Relaxed structures: NaGaGeO4

One point defect at a time was put into NaGaGeO4: Ge vacancy; O interstitial; F interstitial. The perfect cell has 35 atoms. Its lattice was held, and the atoms relaxed.

NaGaGeO4 (I-4), relaxed in HSE06:
{"group": "I-4", "cell": {"a": 5.092, "c": 7.845}, "sites": [["Ga", "2d", 0, 0.5, 0.75], ["Ge", "2b", 0, 0, 0.5], ["Na", "2a", 0, 0, 0], ["O", "8g", 0.1552, 0.7556, 0.6206]]}

NaGaGeO4 (I-4), relaxed in r2SCAN+D3(BJ):
{"group": "I-4", "cell": {"a": 5.084, "c": 7.565}, "sites": [["Ga", "2d", 0, 0.5, 0.75], ["Ge", "2b", 0, 0, 0.5], ["Na", "2a", 0, 0, 0], ["O", "8g", 0.1641, 0.7588, 0.6234]]}

A neutral Ge vacancy in NaGaGeO4 (I-4), 35-atom cell, spin-polarized, relaxed in HSE06:
{"group": "I-4", "cell": {"a": 11.386, "c": 7.845}, "sites": [["Ga", "2c", 0, 0.5, 0.25], ["Ga", "8g", 0.1109, 0.8064, 0.7446], ["Ge", "8g", 0.0925, 0.2984, 0.9884], ["Na", "2a", 0, 0, 0], ["Na", "8g", 0.098, 0.3117, 0.5539], ["O", "8g", 0.0143, 0.6283, 0.1083], ["O", "8g", 0.0251, 0.1853, 0.8708], ["O", "8g", 0.0649, 0.1417, 0.3909], ["O", "8g", 0.0993, 0.6605, 0.6472], ["O", "8g", 0.2037, 0.2359, 0.1102]]}

A neutral Ge vacancy in NaGaGeO4 (I-4), 35-atom cell, spin-polarized, relaxed in PBEsol:
{"group": "I-4", "cell": {"a": 11.434, "c": 7.672}, "sites": [["Ga", "2d", 0, 0.5, 0.75], ["Ga", "8g", 0.0989, 0.1827, 0.2141], ["Ge", "8g", 0.0884, 0.7044, 0.4987], ["Na", "2b", 0, 0, 0.5], ["Na", "8g", 0.1113, 0.689, 0.0717], ["O", "8g", 0.0244, 0.3711, 0.6077], ["O", "8g", 0.0293, 0.8164, 0.3628], ["O", "8g", 0.0832, 0.8898, 0.9767], ["O", "8g", 0.0999, 0.3355, 0.1299], ["O", "8g", 0.1865, 0.7714, 0.6429]]}

A neutral Ge vacancy in NaGaGeO4 (I-4), 35-atom cell, spin-polarized, relaxed in r2SCAN:
{"group": "I-4", "cell": {"a": 11.403, "c": 7.66}, "sites": [["Ga", "2c", 0, 0.5, 0.25], ["Ga", "8g", 0.1061, 0.1891, 0.7295], ["Ge", "8g", 0.0905, 0.7031, 0.9926], ["Na", "2a", 0, 0, 0], ["Na", "8g", 0.1036, 0.688, 0.5634], ["O", "8g", 0.0196, 0.37, 0.1095], ["O", "8g", 0.028, 0.8158, 0.8643], ["O", "8g", 0.063, 0.8652, 0.4151], ["O", "8g", 0.0985, 0.3386, 0.6399], ["O", "8g", 0.1974, 0.7669, 0.1241]]}

A neutral Ge vacancy in NaGaGeO4 (I-4), 35-atom cell, spin-polarized, relaxed in r2SCAN+D3(BJ):
{"group": "I-4", "cell": {"a": 11.369, "c": 7.565}, "sites": [["Ga", "2c", 0, 0.5, 0.25], ["Ga", "8g", 0.1033, 0.1867, 0.722], ["Ge", "8g", 0.09, 0.704, 0.9949], ["Na", "2a", 0, 0, 0], ["Na", "8g", 0.1064, 0.6874, 0.5667], ["O", "8g", 0.0219, 0.3688, 0.1103], ["O", "8g", 0.0301, 0.8168, 0.8612], ["O", "8g", 0.0609, 0.8673, 0.4256], ["O", "8g", 0.0975, 0.3377, 0.635], ["O", "8g", 0.195, 0.7686, 0.131]]}

A neutral O interstitial in NaGaGeO4 (I-4), 35-atom cell, relaxed in HSE06:
36
Lattice="0 0 7.8446 -2.5461 -7.6383 3.9223 7.6383 -2.5461 3.9223" pbc="T T T"
O 1.256 -0.77 2.854
O -1.32 -4.351 3.03
Na 2.458 -2.646 3.61
Ge -0.047 -5.055 3.999
Na 7.589 -2.529 4.256
O 4.183 -1.465 4.742
O 5.764 -3.961 4.82
O 0.797 -3.762 4.824
O -0.814 -6.157 5.128
Ga 0.003 -2.446 5.821
Ga 0.077 -7.566 5.885
Ga 4.967 -2.694 5.851
O 1.261 -1.596 6.837
O 3.81 -8.541 6.904
O 1.369 -6.889 6.961
O 3.697 -3.337 7.007
Na -0.277 -5.17 7.431
Ge 7.614 -2.568 7.713
Ge 2.543 -2.296 7.786
Ge 2.53 -7.828 7.861
Na 4.977 -5.174 8.122
O 1.5 -4.43 8.566
O -1.821 -6.394 8.655
O 6.807 -3.788 8.659
O 3.295 -6.751 9.011
O 1.686 -3.107 9.136
Ga 2.403 -5.401 9.843
O 3.831 -9.5 10.609
O 6.28 -5.829 10.646
O 3.749 -4.467 10.679
O 1.165 -6.005 11.023
Na 2.683 -7.723 11.624
Ge 5.018 -5.177 11.666
O 0.873 -8.692 12.546
O 4.305 -6.451 12.626
Ga 5.085 -7.709 13.718

A neutral O interstitial in NaGaGeO4 (I-4), 35-atom cell, relaxed in PBEsol:
36
Lattice="0 0 7.6719 -2.5568 -7.6703 3.836 7.6703 -2.5568 3.836" pbc="T T T"
O 1.271 -0.807 2.777
O -1.333 -4.323 2.953
Na 2.478 -2.653 3.563
Ge -0.055 -5.071 3.906
Na 7.632 -2.548 4.17
O 5.819 -3.994 4.723
O 0.826 -3.791 4.739
O 4.173 -1.464 4.669
O -0.842 -6.187 5.031
Ga 4.999 -2.716 5.734
Ga 0.002 -2.458 5.697
Ga 0.093 -7.595 5.756
O 3.818 -8.614 6.748
O 1.286 -1.572 6.661
O 1.385 -6.878 6.823
O 3.715 -3.393 6.862
Na -0.293 -5.186 7.26
Ge 7.66 -2.579 7.544
Ge 2.557 -2.315 7.621
Ge 2.542 -7.863 7.704
Na 4.998 -5.199 7.966
O 1.512 -4.439 8.319
O -1.79 -6.424 8.483
O 6.809 -3.793 8.478
O 3.338 -6.791 8.86
O 1.636 -3.108 8.962
Ga 2.407 -5.404 9.61
O 3.878 -9.516 10.337
O 6.28 -5.884 10.372
O 3.761 -4.442 10.42
O 1.151 -6.051 10.76
Na 2.693 -7.755 11.305
Ge 5.024 -5.199 11.403
O 0.922 -8.748 12.283
O 4.272 -6.475 12.353
Ga 5.093 -7.738 13.42

A neutral O interstitial in NaGaGeO4 (I-4), 35-atom cell, relaxed in r2SCAN:
36
Lattice="0 0 7.6599 -2.5498 -7.6493 3.83 7.6493 -2.5498 3.83" pbc="T T T"
O 1.275 -0.793 2.781
O -1.337 -4.315 2.952
Na 2.473 -2.644 3.564
Ge -0.005 -0.022 3.705
Ge -0.058 -5.053 3.894
Na 7.611 -2.541 4.175
O 5.791 -3.987 4.709
O 0.816 -3.782 4.728
O 4.172 -1.46 4.673
O -0.827 -6.173 5.012
Ga 0.098 -7.575 5.744
Ga 4.989 -2.717 5.73
Ga 0.005 -2.455 5.694
O 3.807 -8.58 6.747
O 1.284 -1.591 6.67
O 1.379 -6.87 6.819
O 3.714 -3.383 6.867
Na -0.301 -5.18 7.23
Ge 2.555 -2.318 7.621
Ge 2.534 -7.842 7.698
Na 4.993 -5.187 7.975
O 1.496 -4.421 8.286
O -1.796 -6.402 8.47
O 6.807 -3.782 8.468
O 3.315 -6.766 8.845
O 1.643 -3.102 8.963
Ga 2.395 -5.372 9.581
O 3.873 -9.504 10.322
O 6.258 -5.862 10.353
O 3.752 -4.432 10.398
O 1.143 -6.013 10.727
Na 2.679 -7.727 11.253
Ge 5.006 -5.187 11.379
O 0.918 -8.725 12.261
O 4.261 -6.459 12.321
Ga 5.071 -7.712 13.397

A neutral O interstitial in NaGaGeO4 (I-4), 35-atom cell, relaxed in r2SCAN+D3(BJ):
36
Lattice="0 0 7.5655 -2.5421 -7.6264 3.7827 7.6264 -2.5421 3.7827" pbc="T T T"
O 1.277 -0.805 2.749
O -1.333 -4.278 2.91
Na 2.471 -2.633 3.543
Ge 0.002 -0.021 3.666
Ge -0.06 -5.037 3.839
Na 7.594 -2.54 4.113
O 4.15 -1.445 4.638
O 5.789 -3.979 4.652
O 0.827 -3.783 4.682
O -0.838 -6.162 4.944
Ga 0.005 -2.453 5.629
Ga 0.103 -7.556 5.671
Ga 4.981 -2.712 5.669
O 1.291 -1.579 6.581
O 3.79 -8.572 6.66
O 1.381 -6.832 6.736
O 3.704 -3.397 6.789
Na -0.308 -5.169 7.133
Ge 2.549 -2.323 7.535
Ge 2.528 -7.818 7.607
Na 4.982 -5.173 7.875
O 1.478 -4.394 8.159
O -1.772 -6.385 8.38
O 6.776 -3.767 8.373
O 3.323 -6.739 8.74
O 1.608 -3.087 8.869
Ga 2.387 -5.343 9.447
O 3.874 -9.462 10.189
O 6.226 -5.861 10.213
O 3.74 -4.396 10.259
O 1.131 -6.003 10.574
Na 2.666 -7.7 11.095
Ge 4.984 -5.17 11.235
O 0.938 -8.717 12.12
O 4.224 -6.432 12.175
Ga 5.05 -7.684 13.234

A neutral F interstitial in NaGaGeO4 (I-4), 35-atom cell, spin-polarized, relaxed in HSE06:
36
Lattice="0 0 7.8446 -2.5461 -7.6383 3.9223 7.6383 -2.5461 3.9223" pbc="T T T"
O -1.345 -4.354 2.901
O 1.196 -0.764 2.904
Na 2.632 -2.476 3.605
Ge -0.088 -5.146 3.795
Ge -0.019 -0.065 3.955
Na 7.572 -2.578 4.214
O 0.647 -3.589 4.412
O -0.779 -6.242 4.94
O 5.796 -3.976 4.986
Ga 0.015 -7.569 5.929
Ga 5.008 -2.666 5.984
Ga 0.082 -2.577 6.043
F 1.169 -4.213 6.301
O 3.751 -8.502 7.006
O 1.25 -6.903 7.078
O 3.784 -3.378 7.126
O 1.286 -1.656 7.074
Ge 2.51 -7.714 7.959
Na 5.128 -5.159 8.045
Na -0.038 -5.087 7.968
Ge 2.516 -2.525 7.976
O -1.803 -6.435 8.81
O 1.717 -8.973 8.891
O 3.316 -6.468 8.897
O 6.91 -3.858 8.87
O 3.355 -1.262 8.88
O 1.734 -3.683 9.041
Ga 2.53 -5.114 9.835
O 3.815 -9.492 10.841
O 1.188 -5.946 10.784
O 6.3 -5.899 10.831
O 3.835 -4.345 10.852
Na 2.498 -7.717 11.617
Ge 5.044 -5.174 11.802
O 4.194 -6.451 12.654
Ga 4.953 -7.725 13.717

A neutral F interstitial in NaGaGeO4 (I-4), 35-atom cell, spin-polarized, relaxed in PBEsol:
36
Lattice="0 0 7.6719 -2.5568 -7.6703 3.836 7.6703 -2.5568 3.836" pbc="T T T"
O -1.36 -4.335 2.814
O 1.2 -0.793 2.8
Na 2.609 -2.496 3.537
Ge -0.091 -5.125 3.726
Ge -0.016 -0.066 3.848
Na 7.62 -2.58 4.152
O 0.662 -3.594 4.342
O -0.81 -6.24 4.86
O 5.862 -4.016 4.884
Ga 0.027 -7.599 5.778
Ga 5.036 -2.693 5.844
Ga 0.086 -2.591 5.906
F 1.26 -4.198 6.289
O 3.755 -8.58 6.851
O 1.262 -6.894 6.917
O 1.303 -1.617 6.887
O 3.814 -3.437 6.973
Ge 2.51 -7.758 7.791
Na -0.063 -5.124 7.832
Ge 2.527 -2.536 7.772
Na 5.148 -5.199 7.89
O -1.789 -6.478 8.633
O 1.675 -9.013 8.716
O 3.348 -6.522 8.742
O 6.901 -3.873 8.663
O 3.406 -1.274 8.676
O 1.71 -3.679 8.858
Ga 2.535 -5.131 9.617
O 3.856 -9.498 10.548
O 1.167 -5.974 10.528
O 6.323 -5.97 10.562
O 3.869 -4.332 10.586
Na 2.501 -7.747 11.299
Ge 5.069 -5.208 11.531
O 4.171 -6.48 12.369
Ga 4.96 -7.764 13.413

A neutral F interstitial in NaGaGeO4 (I-4), 35-atom cell, spin-polarized, relaxed in r2SCAN:
36
Lattice="0 0 7.6599 -2.5498 -7.6493 3.83 7.6493 -2.5498 3.83" pbc="T T T"
O -1.365 -4.326 2.816
O 1.198 -0.779 2.803
Na 2.629 -2.478 3.501
Ge -0.101 -5.12 3.707
Ge -0.013 -0.063 3.851
Na 7.596 -2.58 4.155
O 0.66 -3.572 4.293
O -0.799 -6.219 4.851
O 5.835 -4.01 4.874
Ga 0.029 -7.566 5.782
Ga 5.02 -2.697 5.844
Ga 0.091 -2.581 5.894
F 1.207 -4.216 6.194
O 3.744 -8.547 6.846
O 1.258 -6.883 6.928
O 1.308 -1.635 6.886
O 3.797 -3.426 6.974
Ge 2.506 -7.74 7.79
Na -0.048 -5.094 7.814
Ge 2.528 -2.526 7.785
Na 5.133 -5.182 7.915
O -1.788 -6.449 8.613
O 1.683 -8.995 8.709
O 3.332 -6.512 8.742
O 6.896 -3.849 8.667
O 3.394 -1.263 8.676
O 1.711 -3.67 8.846
Ga 2.525 -5.115 9.602
O 3.842 -9.489 10.541
O 1.16 -5.954 10.511
O 6.306 -5.942 10.539
O 3.862 -4.327 10.565
Na 2.496 -7.727 11.263
Ge 5.055 -5.196 11.509
O 4.164 -6.465 12.338
Ga 4.94 -7.739 13.39

A neutral F interstitial in NaGaGeO4 (I-4), 35-atom cell, spin-polarized, relaxed in r2SCAN+D3(BJ):
36
Lattice="0 0 7.5655 -2.5421 -7.6264 3.7827 7.6264 -2.5421 3.7827" pbc="T T T"
O -1.371 -4.291 2.774
O 1.193 -0.787 2.758
Na 2.627 -2.468 3.45
Ge -0.109 -5.094 3.657
Ge -0.011 -0.061 3.802
Na 7.576 -2.571 4.111
O 0.672 -3.55 4.221
O -0.811 -6.184 4.803
O 5.836 -4.012 4.817
Ga 0.032 -7.536 5.709
Ga 5.008 -2.702 5.775
Ga 0.093 -2.568 5.82
F 1.22 -4.203 6.112
O 3.724 -8.542 6.761
O 1.259 -6.847 6.85
O 1.316 -1.618 6.792
O 3.79 -3.44 6.9
Ge 2.494 -7.725 7.703
Na -0.049 -5.076 7.724
Ge 2.526 -2.518 7.691
Na 5.117 -5.172 7.847
O -1.768 -6.431 8.514
O 1.658 -8.974 8.616
O 6.858 -3.825 8.571
O 3.402 -1.259 8.574
O 3.332 -6.509 8.658
O 1.691 -3.648 8.752
Ga 2.513 -5.099 9.483
O 3.84 -9.448 10.394
O 1.141 -5.945 10.371
O 6.287 -5.945 10.393
O 3.863 -4.302 10.418
Na 2.483 -7.706 11.099
Ge 5.042 -5.187 11.36
O 4.129 -6.445 12.179
Ga 4.915 -7.717 13.224
